Relaxed surfaces of Si2As3Al2Ga (P63mc)

Miller indices refer to the conventional cell with roughly a = 4.0 Å, c = 26.0 Å. A slab's termination, or an adsorbate's site, needn't be the most stable one. Unless it was free, the lattice is the bulk crystal's, which may come from another functional.

A (11-20) slab (24 Al, 36 As, 12 Ga and 24 Si atoms), relaxed in r2SCAN+rVV10:
96
Lattice="6.8472 0 0 0 25.9946 0 0 0 23.8231" pbc="T T F"
As 6.683 2.345 6.717
As 2.057 5.688 6.652
As 0.164 15.343 6.717
As 4.79 18.685 6.652
As 4.601 8.975 6.752
As 2.247 21.972 6.752
Si 2.403 12.397 6.917
Si 4.444 25.394 6.917
Al 1.915 3.407 7.379
Al 4.099 6.723 7.396
Ga 2.549 10.048 7.436
Al 4.932 16.405 7.379
Al 2.748 19.72 7.396
Ga 4.298 23.045 7.436
Si 6.508 0.186 7.596
Si 0.339 13.184 7.596
Al 5.686 3.185 8.813
Al 1.105 6.445 8.797
Al 1.161 16.182 8.813
Al 5.742 19.442 8.797
As 5.642 5.627 8.924
Ga 5.638 9.755 8.859
As 1.205 18.624 8.924
Ga 1.21 22.752 8.859
As 3.398 2.374 8.984
As 1.077 8.889 8.953
Si 5.642 12.183 9.003
Si 3.408 12.991 8.967
As 3.45 15.371 8.984
As 5.77 21.886 8.953
Si 1.205 25.181 9.003
Si 3.439 25.988 8.967
As 6.808 2.364 10.858
As 2.208 5.64 10.868
As 4.528 8.923 10.898
Ga 2.241 9.804 10.947
Si 2.284 12.239 10.926
Si 0.014 12.963 10.928
As 0.039 15.362 10.858
As 4.639 18.637 10.868
As 2.319 21.92 10.898
Ga 4.606 22.802 10.947
Si 4.563 25.237 10.926
Si 6.833 25.961 10.928
Al 2.252 3.211 10.979
Al 4.513 6.474 10.955
Al 4.595 16.208 10.979
Al 2.334 19.472 10.955
Al 5.676 3.211 12.845
Al 1.172 16.208 12.845
Al 1.09 6.474 12.868
As 1.105 8.923 12.925
Ga 5.665 9.804 12.876
Si 5.708 12.239 12.897
Si 3.438 12.963 12.895
Al 5.757 19.472 12.868
As 5.743 21.92 12.925
Ga 1.183 22.802 12.876
Si 1.139 25.237 12.897
Si 3.409 25.961 12.895
As 3.384 2.364 12.965
As 5.632 5.64 12.955
As 3.463 15.362 12.965
As 1.215 18.637 12.955
As 6.821 2.374 14.839
Si 2.218 12.183 14.82
As 0.026 15.371 14.839
Si 4.629 25.181 14.82
As 2.218 5.627 14.899
As 4.501 8.889 14.87
Si 6.832 12.991 14.856
As 4.629 18.624 14.899
As 2.347 21.886 14.87
Si 0.015 25.988 14.856
Al 2.262 3.185 15.01
Al 4.528 6.445 15.026
Ga 2.214 9.755 14.964
Al 4.585 16.182 15.01
Al 2.319 19.442 15.026
Ga 4.633 22.752 14.964
Si 3.084 0.186 16.227
Si 3.763 13.184 16.227
Al 5.339 3.407 16.444
Al 0.676 6.723 16.427
Ga 5.973 10.048 16.387
Al 1.508 16.405 16.444
Al 6.172 19.72 16.427
Ga 0.874 23.045 16.387
Si 5.827 12.397 16.907
Si 1.021 25.394 16.907
As 3.259 2.345 17.106
As 1.177 8.975 17.071
As 3.588 15.343 17.106
As 5.67 21.972 17.071
As 5.48 5.688 17.171
As 1.367 18.685 17.171

A (11-21) slab (24 Al, 36 As, 12 Ga and 24 Si atoms), relaxed in r2SCAN+rVV10 with the first 36 atoms held:
96
Lattice="6.8472 0 0 3.4236 26.0697 0 0 0 25.5842" pbc="T T F"
Si 7.988 25.048 10.675
Si 3.424 25.774 10.731
As 6.847 2.089 10.912
Al 2.282 2.938 10.976
As 2.282 5.362 11.161
Al 4.565 6.222 11.226
As 4.565 8.655 11.411
Ga 2.282 9.527 11.477
Si 2.282 11.938 11.661
Si 6.847 12.664 11.716
As 6.847 15.049 11.897
Al 4.565 15.898 11.962
As 4.565 18.322 12.146
Al 9.13 19.182 12.212
As 9.13 21.615 12.397
Ga 4.565 22.487 12.463
Si 4.565 24.898 12.646
Si 6.847 25.624 12.701
As 3.424 1.939 12.883
Al 5.706 2.788 12.947
As 5.706 5.212 13.132
Al 1.141 6.072 13.197
As 1.141 8.505 13.382
Ga 5.706 9.377 13.448
Si 5.706 11.788 13.632
Si 3.424 12.514 13.687
As 3.424 14.899 13.868
Al 7.988 15.748 13.933
As 7.988 18.172 14.117
Al 5.706 19.032 14.183
As 5.706 21.465 14.368
Ga 7.988 22.337 14.434
Si 7.988 24.748 14.617
Si 3.424 25.474 14.672
As 6.847 1.79 14.854
Al 2.282 2.638 14.918
As 2.015 5.529 6.92
As 0.19 1.413 7.153
As 4.549 8.858 7.297
Al 1.885 3.164 7.465
Al 4.087 6.524 7.721
Si 2.382 12.363 7.681
As 6.989 15.37 7.738
As 4.724 18.718 7.906
Ga 2.533 9.97 8.019
As 8.952 21.984 8.193
Si 7.17 13.129 8.413
Al 4.892 16.376 8.433
Si 4.445 25.585 8.594
Al 2.669 19.689 8.69
Ga 4.169 23.082 8.72
As 3.545 2.248 8.934
Al 5.884 2.879 8.86
As 5.695 5.355 9.123
Al 1.135 6.251 9.135
Si 6.646 26.048 9.114
As 7.921 8.699 9.44
Ga 5.637 9.587 9.409
Si 5.625 12.019 9.727
Si 3.391 12.839 9.76
As 3.396 15.225 9.931
Al 7.942 16.056 9.909
As 7.956 18.515 10.14
Al 5.631 19.366 10.111
As 5.654 21.865 10.307
Ga 8.01 22.628 10.418
As 2.299 5.065 15.106
Al 4.655 5.74 15.341
As 4.549 8.229 15.342
Ga 2.263 9.116 15.498
Si 2.224 11.562 15.543
Si 6.835 12.37 15.645
As 6.846 14.748 15.835
Al 4.548 15.547 15.988
As 4.592 17.997 16.123
Al 9.121 18.79 16.246
As 9.219 21.234 16.291
Ga 4.609 22.239 16.483
Si 6.72 25.596 16.501
Si 4.532 24.681 16.592
Al 7.594 5.941 16.769
Al 5.586 2.321 16.89
Ga 6.002 9.295 16.933
As 3.205 1.808 17.009
Si 3.763 12.468 17.013
As 5.618 4.763 17.403
As 1.21 8.187 17.525
Al 8.333 15.666 17.496
Si 5.818 11.605 17.624
Al 6.143 18.999 17.708
Si 6.478 0.007 17.8
Ga 7.747 22.247 17.882
As 3.58 14.568 18.037
Si 8.183 24.608 17.99
As 8.187 17.907 18.352
As 5.674 21.23 18.503

A (21-30) slab (32 Al, 48 As, 16 Ga and 32 Si atoms), relaxed in r2SCAN+rVV10:
128
Lattice="10.4593 0 0 0 25.9946 0 0 0 24.292" pbc="T T F"
As 2.031 5.453 7.137
As 2.21 22.028 7.174
As 0.092 1.39 7.418
Si 0.134 13.792 7.377
As 4.718 18.801 7.547
As 4.431 8.905 7.666
Si 4.309 25.452 7.74
Al 1.75 3.123 7.863
Al 2.525 19.765 7.887
Ga 2.295 9.926 7.98
Si 1.738 12.303 7.993
As 6.954 15.431 7.959
As 6.663 2.345 8.056
Al 3.87 6.571 8.212
Al 4.784 16.513 8.215
Ga 4.067 23.113 8.253
As 8.858 5.432 8.391
As 8.877 22.095 8.403
Si 9.101 12.434 8.647
Al 8.975 2.961 8.706
Si 6.216 0.22 8.798
Si 6.899 13.262 8.754
Ga 0.653 23.056 8.834
Al 0.676 15.834 8.856
As 0.728 18.442 8.901
Al 0.585 6.195 9.01
Ga 9.094 10.052 9.095
Al 9.197 19.843 9.054
Si 0.706 25.604 9.07
As 0.619 8.726 9.172
As 3.023 15.444 9.455
Si 2.985 0.047 9.624
As 3.072 2.407 9.741
Si 3.119 13.093 9.656
Al 5.35 3.202 9.937
Ga 5.168 9.733 9.905
Al 5.243 19.517 9.858
As 5.273 5.651 9.981
Si 5.265 12.19 10.03
As 5.285 21.955 10.007
Al 7.631 6.365 10.255
Al 7.501 16.181 10.299
As 7.5 18.646 10.328
Ga 7.56 22.813 10.344
As 7.44 8.874 10.355
Si 7.515 25.237 10.497
As 9.738 15.369 10.793
Si 9.732 0.052 10.92
Si 9.723 12.997 10.901
As 9.683 2.41 10.989
As 1.455 22.02 11.089
Al 1.477 19.488 11.16
As 1.46 5.69 11.312
Si 1.509 12.221 11.262
Al 1.473 3.26 11.376
Ga 1.471 9.764 11.352
Al 3.746 16.302 11.638
Al 3.751 6.457 11.733
As 3.743 8.922 11.735
As 3.765 18.735 11.678
Ga 3.726 22.788 11.728
Si 3.712 25.226 11.72
Si 5.923 0.012 12.135
As 5.988 15.41 12.077
As 5.966 2.413 12.215
Si 6.031 13.01 12.157
As 8.188 5.737 12.614
Ga 8.228 9.79 12.564
Si 8.242 12.229 12.572
Al 8.202 19.455 12.559
As 8.211 21.919 12.558
Al 8.208 3.304 12.654
Al 0.022 16.257 12.916
Ga 0.023 22.762 12.94
As 0.034 18.687 12.98
Si 10.444 25.219 13.03
Al 0.017 6.491 13.132
As 0.039 9.022 13.203
As 2.271 15.407 13.303
Si 2.23 0 13.391
Si 2.222 13.049 13.372
As 2.216 2.372 13.499
Si 4.439 12.239 13.795
Ga 4.393 9.816 13.948
As 4.513 21.871 13.937
Al 4.453 3.184 13.993
As 4.454 5.648 13.964
Al 4.323 19.362 14.038
As 6.668 8.958 14.285
As 6.68 18.649 14.311
Si 6.689 25.187 14.262
Al 6.711 6.519 14.434
Al 6.603 16.199 14.355
Ga 6.785 22.73 14.387
Si 8.835 0.096 14.636
As 8.882 15.404 14.551
Si 8.968 13.044 14.668
As 8.931 2.447 14.837
As 0.876 21.723 15.12
Al 2.756 6.845 15.238
Si 0.788 12.607 15.222
Ga 2.86 23.049 15.197
Al 0.909 19.192 15.282
Al 0.818 2.837 15.436
As 0.766 5.445 15.391
Si 5.055 0.265 15.538
Ga 0.842 10.059 15.458
Si 5.738 13.217 15.494
Al 2.978 15.958 15.586
Si 2.852 25.431 15.645
As 3.076 9.098 15.889
As 3.096 18.429 15.901
Ga 7.886 10.116 16.039
Al 7.17 3.515 16.077
Al 8.084 19.568 16.08
As 5.291 15.343 16.236
As 4.999 2.434 16.333
Ga 9.658 22.923 16.312
Si 10.215 25.3 16.299
Al 9.428 6.767 16.405
Al 10.203 16.12 16.429
Si 7.645 12.455 16.552
As 7.523 21.903 16.626
As 7.236 5.804 16.745
Si 1.36 0.795 16.915
As 1.402 14.387 16.874
As 9.743 9.031 17.118
As 9.922 18.451 17.155

A (10-10) slab (12 Al, 18 As, 6 Ga and 12 Si atoms), relaxed in r2SCAN+rVV10:
48
Lattice="3.9532 0 0 0 25.9946 0 0 0 24.2108" pbc="T T F"
As 0 1.342 7.58
Si 0 13.717 7.737
As 1.977 22.202 7.843
As 1.977 5.29 7.881
Si 1.977 12.467 8.1
Al 1.977 2.815 8.241
Al 1.977 19.937 8.51
Ga 1.977 10.053 8.551
Al 0 15.982 9.008
As 0 18.566 8.99
Ga 0 23.107 9.011
Al 0 6.086 9.069
As 0 8.786 9.169
Si 0 25.615 9.278
As 1.977 15.462 10.307
Si 1.977 13.065 10.436
Si 1.977 0.091 10.556
As 1.977 2.451 10.658
Al 0 19.567 11.409
As 0 22.066 11.371
Si 0 12.223 11.48
As 0 5.801 11.588
Ga 0 9.78 11.559
Al 0 3.381 11.655
Al 1.977 16.378 12.556
As 1.977 18.799 12.622
Ga 1.977 22.777 12.652
Si 1.977 25.22 12.731
Al 1.977 6.57 12.802
As 1.977 9.069 12.84
As 0 15.449 13.553
Si 0 13.088 13.655
Si 0 0.068 13.775
As 0 2.465 13.903
Si 1.977 12.618 14.933
As 1.977 21.783 15.042
Al 1.977 19.083 15.142
Al 1.977 2.984 15.203
As 1.977 5.569 15.221
Ga 1.977 10.109 15.2
Al 0 6.94 15.701
Ga 0 23.05 15.659
Al 0 15.812 15.97
Si 0 25.464 16.11
As 0 18.287 16.33
As 0 9.205 16.367
Si 1.977 0.719 16.474
As 1.977 14.339 16.631
